Relaxed point defects in HfSnO4 (Cmmm)

Each is one defect in a periodic cell, named by the atoms that it adds and removes. Nearby atoms may have rearranged, and its site needn't be the most stable one. Unless it was free, the lattice is the bulk crystal's, which may come from another functional.

Sn in place of one O atom (Hf12O47Sn13, charge -3, atomic moments summing to 0.8 μB), loosely relaxed in r2SCAN:
72
Lattice="6.7791 -6.8309 0 6.7791 6.8309 0 6.7791 0 9.6041" pbc="T T T"
Sn 7.728 -5.268 0.005
O 6.614 -1.915 0.017
Hf 6.419 0.071 0.013
O 10.163 1.352 0.004
O 10.55 -1.224 0.053
Hf 12.761 -0.501 0.224
O 7.951 -0.016 1.542
O 4.633 -3.372 1.613
Sn 6.758 -3.362 1.599
O 9.076 -3.121 1.57
Sn 3.192 0.132 1.553
O 4.821 3.409 1.625
Sn 6.842 3.359 1.638
O 8.848 3.448 1.594
O 7.589 6.33 1.569
O 5.344 0.021 1.727
Sn 9.931 0.078 1.653
O 11.939 0.122 1.909
Hf 10.206 -3.331 3.194
O 6.773 -2.104 3.212
O 10.084 -1.258 3.247
Hf 6.723 -0.031 3.228
O 9.993 1.414 3.246
O 6.833 2.031 3.206
Hf 10.161 3.505 3.212
O 10.101 5.555 3.201
O 10.139 -5.377 3.318
O 13.484 -2.163 3.276
Hf 13.492 -0.019 3.269
O 13.622 2.014 3.361
Sn 10.174 -6.779 4.78
Sn 6.814 -3.431 4.809
O 8.872 -3.352 4.798
O 11.514 -3.391 4.831
O 14.885 -0.063 4.78
O 5.439 -0.04 4.8
O 8.076 -0.041 4.788
Sn 10.139 0.059 4.813
Sn 6.797 3.361 4.807
O 8.865 3.465 4.821
O 11.521 3.465 4.758
O 12.199 -0.03 4.882
O 10.194 -1.327 6.346
O 6.774 2.017 6.278
O 10.099 -5.468 6.404
Hf 10.19 -3.382 6.381
O 6.814 -2.122 6.381
O 13.613 -2.116 6.381
Hf 13.645 -0.053 6.398
Hf 6.802 -0.009 6.438
O 10.178 1.404 6.381
O 13.61 2.027 6.384
Hf 10.219 3.498 6.392
O 10.148 5.57 6.352
O 12.25 -0.152 7.828
O 8.219 -0.083 7.807
Sn 10.215 -0.005 7.932
O 18.929 -0.029 7.918
O 11.605 3.506 7.912
O 11.448 -3.398 7.992
Sn 13.579 -3.333 8.018
O 15.858 -3.068 8.003
Sn 16.858 0.024 7.987
Sn 13.618 3.326 7.951
O 15.639 3.416 7.987
O 14.831 -0.016 8.074
O 10.874 1.367 9.339
O 10.227 -1.314 9.526
O 13.558 4.566 9.547
Hf 10.174 -3.348 9.589
O 13.671 2.058 9.601
Hf 10.296 3.34 9.572
